Relaxed structures from a DFT study of a Ga vacancy near the interface of pseudomorphic Al0.5Ga0.5N on GaN(0001)

They can include metastable forms and reference structures, such as a clean host or a free molecule. Learned potentials proposed many of the starting structures, and made any amorphous part.

A periodic cell (Al80Ga239N320, charge +3), relaxed in HSE06:
639
Lattice="12.7344 11.0283 0 -12.7344 11.0283 0 0 0 25.6158" pbc="T T T"
N 0 1.847 0.724
N -4.779 4.601 0.682
N -1.591 4.603 0.723
N 1.587 4.604 0.675
N 4.771 4.616 0.7
N -6.372 7.359 0.681
N -3.184 7.361 0.725
N -0.003 7.356 0.678
N 3.18 7.36 0.685
N 6.351 7.354 0.659
N -11.143 10.118 0.725
N -7.964 10.118 0.679
N -4.778 10.121 0.725
N -1.597 10.115 0.683
N 1.594 10.114 0.717
N 4.767 10.113 0.674
N 7.958 10.115 0.732
N 11.137 10.113 0.683
N -9.555 12.877 0.678
N -6.371 12.88 0.722
N -3.19 12.874 0.681
N -0.002 12.873 0.729
N 3.179 12.872 0.688
N 6.369 12.873 0.733
N 9.547 12.871 0.683
N -4.783 15.63 0.68
N -1.595 15.63 0.728
N 1.586 15.628 0.683
N 4.775 15.631 0.728
N -3.188 18.387 0.73
N -0.007 18.385 0.683
N 3.182 18.388 0.726
Ga -3.193 3.679 1.341
Ga 3.178 3.681 1.337
Ga -4.785 6.437 1.34
Ga 1.584 6.439 1.339
Ga 4.773 6.447 1.35
Ga -6.376 9.194 1.339
Ga -0.009 9.197 1.341
Ga 6.358 9.192 1.338
Ga 11.135 11.949 1.342
Ga -7.967 11.95 1.341
Ga -1.602 11.953 1.343
Ga 4.768 11.953 1.344
Ga -3.192 14.708 1.344
Ga 3.176 14.711 1.344
Ga -4.788 17.465 1.339
Ga 1.584 17.465 1.341
Ga -0.006 20.22 1.341
Ga -0.001 3.684 1.355
Ga -1.594 6.441 1.355
Ga -9.548 9.199 1.352
Ga -3.184 9.201 1.354
Ga 3.185 9.199 1.351
Ga 9.556 9.199 1.361
Ga -11.14 11.955 1.354
Ga -4.775 11.959 1.354
Ga 1.594 11.959 1.355
Ga 7.964 11.958 1.361
Ga -6.369 14.718 1.35
Ga 0.003 14.714 1.357
Ga 6.37 14.717 1.357
Ga -1.589 17.469 1.358
Ga 4.777 17.471 1.353
N -3.187 3.678 3.296
N 0.002 3.683 3.303
N 3.181 3.683 3.291
N -4.779 6.436 3.296
N -1.591 6.439 3.303
N 1.591 6.438 3.29
N 4.771 6.441 3.297
N -9.551 9.195 3.303
N -6.371 9.194 3.295
N -3.184 9.196 3.304
N -0.003 9.193 3.295
N 3.183 9.191 3.299
N 6.361 9.19 3.293
N 9.549 9.194 3.309
N 1.591 11.949 3.305
N 4.771 11.946 3.299
N 11.139 11.95 3.296
N -11.142 11.954 3.303
N -7.963 11.952 3.295
N -4.778 11.955 3.304
N -1.597 11.951 3.298
N 7.959 11.95 3.309
N -6.372 14.714 3.3
N -3.191 14.709 3.299
N -0.001 14.708 3.307
N 3.179 14.706 3.299
N 6.367 14.708 3.307
N -4.785 17.466 3.294
N -1.595 17.466 3.307
N 1.587 17.463 3.297
N 4.775 17.466 3.304
N -0.004 20.221 3.296
Ga -0.003 1.841 3.934
Ga -4.777 4.6 3.938
Ga -1.595 4.598 3.935
Ga 1.592 4.601 3.939
Ga 4.771 4.601 3.938
Ga -6.369 7.357 3.937
Ga -3.188 7.356 3.934
Ga -0.001 7.357 3.938
Ga 3.18 7.356 3.941
Ga 6.363 7.356 3.942
Ga -11.145 10.112 3.933
Ga -7.96 10.113 3.936
Ga -4.78 10.113 3.934
Ga -1.594 10.114 3.938
Ga 1.589 10.112 3.937
Ga 4.774 10.112 3.941
Ga 7.954 10.111 3.938
Ga 11.143 10.113 3.939
Ga -9.552 12.872 3.937
Ga -6.371 12.872 3.935
Ga -3.186 12.871 3.939
Ga -0.003 12.869 3.937
Ga 3.182 12.87 3.94
Ga 6.364 12.869 3.938
Ga 9.55 12.87 3.94
Ga -4.779 15.629 3.94
Ga -1.595 15.626 3.937
Ga 1.59 15.627 3.94
Ga 4.772 15.627 3.937
Ga -3.189 18.382 3.938
Ga -0.001 18.384 3.938
Ga 3.18 18.383 3.934
N -0.002 1.839 5.89
N -4.777 4.596 5.893
N -1.594 4.596 5.89
N 1.592 4.598 5.895
N 4.773 4.599 5.896
N -6.369 7.353 5.892
N -3.185 7.353 5.891
N 0.001 7.353 5.894
N 3.183 7.352 5.898
N 6.362 7.352 5.899
N -11.145 10.11 5.89
N -7.96 10.111 5.891
N -4.777 10.111 5.891
N -1.592 10.11 5.893
N 1.593 10.108 5.894
N 4.773 10.107 5.899
N 7.953 10.107 5.896
N 11.14 10.11 5.894
N -9.552 12.871 5.893
N -6.369 12.87 5.893
N -3.184 12.867 5.895
N -0.001 12.865 5.893
N 3.182 12.865 5.895
N 6.364 12.866 5.894
N 9.549 12.866 5.894
N -4.779 15.626 5.898
N -1.594 15.623 5.894
N 1.59 15.623 5.895
N 4.773 15.623 5.893
N -3.189 18.379 5.896
N -0.002 18.38 5.894
N 3.181 18.38 5.891
Ga -3.186 3.677 6.525
Ga -0.003 3.676 6.523
Ga 3.183 3.678 6.53
Ga -4.777 6.434 6.524
Ga -1.595 6.434 6.524
Ga 1.591 6.435 6.532
Ga 4.773 6.434 6.536
Ga -9.552 9.19 6.523
Ga -6.368 9.19 6.524
Ga -3.185 9.191 6.525
Ga -0.002 9.191 6.527
Ga 3.181 9.19 6.534
Ga 6.365 9.189 6.534
Ga 9.549 9.19 6.526
Ga -11.145 11.947 6.522
Ga -7.96 11.947 6.523
Ga -4.777 11.947 6.525
Ga -1.592 11.947 6.527
Ga 1.59 11.947 6.528
Ga 4.773 11.948 6.529
Ga 7.956 11.948 6.527
Ga 11.141 11.948 6.524
Ga -6.371 14.705 6.531
Ga -3.184 14.704 6.526
Ga -0.001 14.703 6.527
Ga 3.183 14.704 6.528
Ga 6.365 14.705 6.527
Ga -4.779 17.463 6.533
Ga -1.593 17.46 6.526
Ga 1.591 17.461 6.525
Ga 4.773 17.461 6.525
Ga -0.001 20.218 6.524
N -3.185 3.674 8.482
N -0.002 3.674 8.482
N 3.186 3.676 8.493
N -4.776 6.431 8.481
N -1.593 6.431 8.484
N 1.594 6.434 8.495
N 4.774 6.431 8.505
N -9.552 9.187 8.483
N -6.367 9.188 8.481
N -3.183 9.188 8.485
N -0.001 9.189 8.484
N 3.182 9.184 8.5
N 6.365 9.183 8.498
N 9.549 9.188 8.487
N -11.144 11.944 8.482
N -7.959 11.944 8.481
N -4.775 11.944 8.485
N -1.591 11.944 8.486
N 1.592 11.943 8.489
N 4.774 11.944 8.488
N 7.956 11.944 8.488
N 11.141 11.945 8.482
N -6.372 14.704 8.497
N -3.184 14.701 8.485
N -0.001 14.699 8.488
N 3.183 14.699 8.486
N 6.365 14.701 8.487
N -4.781 17.462 8.497
N -1.593 17.457 8.486
N 1.591 17.457 8.483
N 4.774 17.458 8.484
N -0.001 20.215 8.481
Ga -0.003 1.834 9.112
Ga -4.776 4.594 9.112
Ga -1.596 4.593 9.113
Ga 1.587 4.591 9.109
Ga 4.773 4.594 9.13
Ga -6.368 7.349 9.111
Ga -3.187 7.349 9.114
Ga 3.183 7.348 9.133
Ga 6.364 7.349 9.133
Ga -0.005 7.354 9.113
Ga -11.144 10.104 9.111
Ga -7.959 10.104 9.11
Ga -4.777 10.104 9.114
Ga -1.592 10.107 9.117
Ga 1.586 10.108 9.119
Ga 4.775 10.111 9.118
Ga 7.959 10.108 9.117
Ga 11.145 10.108 9.111
Ga -9.551 12.859 9.107
Ga -6.369 12.857 9.112
Ga -3.182 12.862 9.114
Ga -0.001 12.862 9.12
Ga 3.183 12.864 9.12
Ga 6.364 12.864 9.119
Ga 9.551 12.866 9.111
Ga -4.772 15.619 9.112
Ga -1.591 15.618 9.116
Ga 1.593 15.62 9.114
Ga 4.773 15.62 9.116
Ga -3.182 18.378 9.114
Ga 0.002 18.377 9.111
Ga 3.182 18.376 9.114
N -0.004 1.83 11.074
N -4.775 4.592 11.071
N -1.597 4.59 11.074
N 1.587 4.588 11.069
N 4.772 4.595 11.118
N -6.366 7.348 11.07
N -3.188 7.346 11.076
N 3.187 7.342 11.12
N 6.361 7.345 11.12
N -0.003 7.353 11.073
N -11.145 10.1 11.074
N -7.957 10.103 11.07
N -4.776 10.1 11.077
N -1.587 10.104 11.078
N 1.588 10.103 11.084
N 4.776 10.109 11.082
N 7.958 10.104 11.082
N 11.145 10.105 11.071
N -9.549 12.856 11.068
N -6.369 12.854 11.076
N -3.179 12.859 11.075
N 0.001 12.856 11.085
N 3.184 12.859 11.084
N 6.362 12.859 11.084
N 9.553 12.864 11.071
N -4.768 15.617 11.075
N -1.591 15.614 11.08
N 1.595 15.617 11.075
N 4.771 15.616 11.079
N -3.182 18.375 11.079
N 0.004 18.375 11.07
N 3.181 18.372 11.075
Ga -3.188 3.673 11.709
Ga -0.009 3.668 11.696
Ga 3.164 3.656 11.694
Ga -4.78 6.427 11.709
Ga -1.597 6.429 11.699
Ga 1.569 6.419 11.699
Ga 4.774 6.428 11.736
Ga -9.549 9.183 11.696
Ga -6.369 9.181 11.708
Ga -3.181 9.184 11.701
Ga -0.002 9.185 11.721
Ga 3.182 9.201 11.7
Ga 6.366 9.202 11.711
Ga 9.557 9.188 11.697
Ga -11.146 11.936 11.693
Ga -7.962 11.934 11.705
Ga -4.769 11.936 11.697
Ga -1.591 11.938 11.716
Ga 1.593 11.941 11.713
Ga 4.773 11.945 11.722
Ga 11.139 11.941 11.707
Ga 7.962 11.95 11.698
Ga -6.351 14.686 11.686
Ga -3.177 14.692 11.71
Ga 0.006 14.697 11.703
Ga 3.182 14.698 11.714
Ga 6.368 14.703 11.7
Ga -4.761 17.449 11.703
Ga -1.582 17.454 11.696
Ga 1.592 17.453 11.709
Ga 4.777 17.457 11.698
Ga -0.001 20.209 11.706
N 3.134 3.63 13.669
N -3.215 3.656 13.679
N 0.022 3.683 13.652
N -4.808 6.41 13.679
N -1.569 6.444 13.655
N 1.534 6.399 13.669
N -9.519 9.198 13.654
N -6.395 9.165 13.679
N -3.147 9.2 13.66
N -0.019 9.168 13.699
N 3.212 9.216 13.665
N 6.342 9.188 13.692
N 9.585 9.201 13.659
N -11.119 11.949 13.652
N -7.988 11.919 13.68
N -1.616 11.921 13.689
N 1.626 11.949 13.68
N 4.746 11.918 13.702
N 11.11 11.922 13.677
N -4.736 11.951 13.658
N 7.992 11.967 13.658
N -6.317 14.696 13.651
N -3.207 14.676 13.684
N 0.036 14.709 13.663
N 3.155 14.676 13.686
N 6.397 14.716 13.659
N -4.784 17.433 13.68
N 1.566 17.433 13.68
N -1.552 17.467 13.657
N 4.806 17.471 13.656
N -0.03 20.19 13.677
N 4.803 6.439 13.838
Ga 4.774 4.481 14.205
Ga 3.082 7.387 14.231
Al 6.441 7.387 14.215
Al -9.563 12.832 14.25
Ga -0.002 1.829 14.265
Al -4.777 4.592 14.257
Ga -1.595 4.592 14.271
Al 1.572 4.579 14.256
Al -6.37 7.344 14.256
Ga -3.187 7.346 14.272
Al -0.023 7.343 14.27
Ga -11.14 10.094 14.264
Al -7.959 10.093 14.254
Ga -4.769 10.095 14.269
Al -1.59 10.1 14.266
Ga 1.595 10.107 14.308
Al 4.77 10.106 14.28
Ga 7.981 10.125 14.266
Al 11.15 10.104 14.253
Ga -6.355 12.833 14.265
Al -3.177 12.853 14.258
Ga 0.006 12.858 14.281
Al 3.183 12.861 14.269
Ga 6.372 12.869 14.271
Al 9.555 12.868 14.254
Al -4.761 15.608 14.252
Ga -1.58 15.612 14.269
Al 1.595 15.614 14.26
Ga 4.777 15.62 14.271
Ga -3.154 18.378 14.264
Al 0.009 18.37 14.254
Ga 3.188 18.372 14.268
N 1.556 4.555 16.145
Al 4.768 6.414 16.104
N 0.026 1.841 16.226
N -4.809 4.573 16.156
N -1.563 4.607 16.233
N 4.801 4.572 16.216
N -6.403 7.329 16.155
N -0.038 7.326 16.157
N 3.189 7.342 16.223
N 6.365 7.344 16.152
N -3.16 7.365 16.231
N -11.113 10.111 16.226
N -7.99 10.082 16.155
N -4.744 10.119 16.231
N -1.613 10.082 16.168
N 4.735 10.061 16.207
N 8 10.128 16.234
N 11.116 10.083 16.153
N -9.586 12.828 16.151
N -3.209 12.839 16.16
N 3.154 12.835 16.171
N 9.523 12.848 16.153
N -6.336 12.874 16.233
N 0.045 12.859 16.248
N 6.396 12.876 16.236
N -4.806 15.599 16.158
N -1.557 15.625 16.234
N 1.562 15.594 16.16
N 4.802 15.634 16.233
N -3.145 18.389 16.233
N -0.027 18.351 16.153
N 3.213 18.389 16.229
N 1.665 10.08 16.305
Ga 3.145 3.647 16.762
Ga -3.194 3.674 16.795
Al -0.005 3.664 16.794
Ga -4.789 6.426 16.795
Al -1.594 6.432 16.799
Al 3.218 9.107 16.842
Al -9.545 9.182 16.789
Ga -6.374 9.176 16.794
Al -3.177 9.185 16.792
Ga -0.009 9.16 16.81
Ga 6.381 9.201 16.779
Al 9.572 9.19 16.782
Al -11.149 11.929 16.781
Ga -7.97 11.925 16.786
Al -4.762 11.937 16.784
Ga -1.593 11.93 16.802
Al 1.613 11.926 16.813
Ga 4.769 11.948 16.794
Ga 11.133 11.936 16.791
Al 7.973 11.963 16.784
Al -6.354 14.692 16.765
Ga -3.179 14.685 16.793
Al 0.016 14.691 16.794
Ga 3.177 14.696 16.801
Al 6.372 14.711 16.79
Ga -4.761 17.443 16.77
Al -1.569 17.45 16.782
Ga 1.59 17.447 16.795
Al 4.78 17.46 16.791
Ga -0.004 20.201 16.791
Ga 1.555 6.394 16.878
N 0.009 3.645 18.691
N 3.115 3.616 18.737
N 1.417 6.326 18.744
N -1.608 6.457 18.695
N -9.517 9.203 18.687
N -3.153 9.213 18.691
N 9.597 9.203 18.686
N -11.128 11.936 18.68
N 1.651 11.923 18.714
N -4.733 11.964 18.684
N 8.002 11.996 18.684
N -6.336 14.732 18.675
N 0.041 14.708 18.692
N 6.399 14.734 18.688
N -4.795 17.446 18.743
N -1.538 17.464 18.682
N 4.804 17.48 18.688
N -3.221 3.665 18.758
N -4.826 6.419 18.756
N -6.401 9.174 18.757
N -0.03 9.16 18.778
N 6.385 9.227 18.755
N -7.995 11.927 18.756
N -1.619 11.925 18.766
N 4.75 11.94 18.76
N 11.098 11.912 18.755
N -3.222 14.688 18.758
N 3.152 14.679 18.763
N 1.565 17.434 18.757
N -0.031 20.185 18.755
N 3.31 9.055 18.895
Ga -0.009 1.817 19.321
Al -4.783 4.604 19.325
Ga -1.586 4.605 19.312
Al 1.535 4.607 19.293
Al -6.383 7.35 19.326
Al -0.011 7.309 19.295
Ga -3.202 7.359 19.323
Ga -11.137 10.089 19.327
Al -7.968 10.092 19.325
Ga -4.768 10.102 19.328
Al -1.606 10.101 19.332
Al 11.156 10.103 19.326
Ga 8.05 10.189 19.333
Al -9.595 12.797 19.319
Ga -6.34 12.809 19.325
Al -3.182 12.86 19.328
Ga 0.012 12.861 19.333
Al 3.18 12.87 19.342
Ga 6.391 12.906 19.332
Al 9.56 12.884 19.326
Al -4.769 15.619 19.334
Ga -1.572 15.613 19.329
Al 1.59 15.617 19.33
Ga 4.781 15.634 19.331
Ga -3.096 18.39 19.328
Al 0.013 18.368 19.327
Ga 3.193 18.379 19.329
Ga 4.748 4.219 19.403
Al 6.705 7.571 19.434
Ga 1.548 10.098 19.388
Al 4.88 10.192 19.38
N 3.712 7.875 19.548
N 3.564 7.765 20.797
N 1.536 4.538 21.209
N -4.809 4.592 21.22
N 4.792 4.641 21.242
N -6.414 7.343 21.22
N -0.085 7.354 21.215
N 6.4 7.368 21.212
N -7.999 10.098 21.218
N -1.635 10.097 21.226
N 11.113 10.085 21.218
N 4.803 10.184 21.244
N -9.59 12.855 21.212
N -3.225 12.853 21.219
N 3.15 12.862 21.233
N 9.525 12.856 21.22
N -4.811 15.615 21.217
N 1.554 15.61 21.223
N -0.031 18.362 21.219
N 0.024 1.831 21.286
N -1.563 4.621 21.289
N -3.185 7.389 21.289
N -11.111 10.125 21.288
N -4.755 10.141 21.288
N 8.013 10.147 21.289
N 1.589 10.171 21.318
N -6.345 12.902 21.279
N 0.02 12.9 21.292
N 6.419 12.917 21.29
N -1.565 15.647 21.288
N 4.805 15.651 21.292
N -3.139 18.404 21.283
N 3.211 18.403 21.29
Al 4.869 6.454 21.77
Al 3.202 9.407 21.85
Al -0.043 3.626 21.859
Ga -3.203 3.68 21.863
Ga 3.135 3.653 21.884
Ga 1.241 6.248 21.921
Ga -4.807 6.44 21.866
Al -1.662 6.442 21.86
Al -9.546 9.193 21.865
Ga -6.383 9.19 21.864
Al -3.195 9.207 21.867
Ga -0.039 9.204 21.886
Al 9.576 9.201 21.874
Ga 6.392 9.256 21.907
Al -11.144 11.938 21.866
Ga -7.974 11.937 21.864
Ga 11.126 11.931 21.867
Al -4.771 11.956 21.867
Ga -1.608 11.951 21.867
Al 1.581 12.004 21.882
Ga 4.79 12.033 21.892
Al 7.978 11.98 21.874
Al -6.333 14.706 21.875
Ga -3.181 14.696 21.867
Al 0.004 14.721 21.868
Ga 3.172 14.724 21.87
Al 6.378 14.737 21.869
Ga -4.723 17.442 21.893
Al -1.568 17.466 21.87
Ga 1.585 17.461 21.867
Al 4.775 17.474 21.866
Ga -0.004 20.211 21.866
N 4.787 6.487 23.649
N 0.032 3.702 23.748
N 3.222 9.221 23.707
N -6.343 14.746 23.748
N -3.22 3.664 23.818
N 3.149 3.668 23.813
N -4.815 6.423 23.821
N 1.551 6.422 23.782
N -1.563 6.462 23.75
N -9.517 9.218 23.757
N -6.405 9.18 23.819
N -3.154 9.223 23.759
N -0.04 9.182 23.827
N 6.338 9.187 23.827
N 9.585 9.216 23.76
N -7.995 11.938 23.814
N -1.631 11.939 23.821
N 4.743 11.948 23.832
N 11.106 11.931 23.821
N -11.107 11.975 23.756
N -4.749 11.983 23.756
N 1.626 11.983 23.767
N 7.994 11.977 23.762
N -3.225 14.695 23.818
N 0.031 14.734 23.76
N 3.147 14.697 23.824
N 6.402 14.736 23.761
N 1.555 17.449 23.821
N -4.814 17.451 23.822
N -1.561 17.489 23.759
N 4.807 17.49 23.759
N -0.035 20.204 23.82
Ga 0.002 1.838 24.397
Al -4.782 4.604 24.405
Ga -1.596 4.604 24.394
Al 1.581 4.577 24.413
Ga 4.773 4.619 24.375
Al -6.377 7.359 24.403
Ga -3.193 7.369 24.396
Al -0.035 7.374 24.414
Ga 3.187 7.379 24.363
Al 6.359 7.365 24.386
Ga -11.137 10.114 24.395
Al -7.966 10.111 24.401
Ga -4.779 10.123 24.395
Al -1.61 10.123 24.408
Ga 1.586 10.132 24.393
Al 4.776 10.13 24.405
Ga 7.98 10.13 24.41
Al 11.143 10.112 24.407
Al -9.556 12.861 24.405
Ga -6.368 12.876 24.396
Al -3.193 12.873 24.404
Ga -0.003 12.884 24.402
Al 3.177 12.885 24.414
Ga 6.379 12.889 24.408
Al 9.549 12.874 24.406
Al -4.779 15.627 24.409
Ga -1.588 15.634 24.399
Al 1.585 15.632 24.405
Ga 4.779 15.639 24.398
Ga -3.17 18.394 24.407
Al -0.003 18.384 24.405
Ga 3.187 18.39 24.395
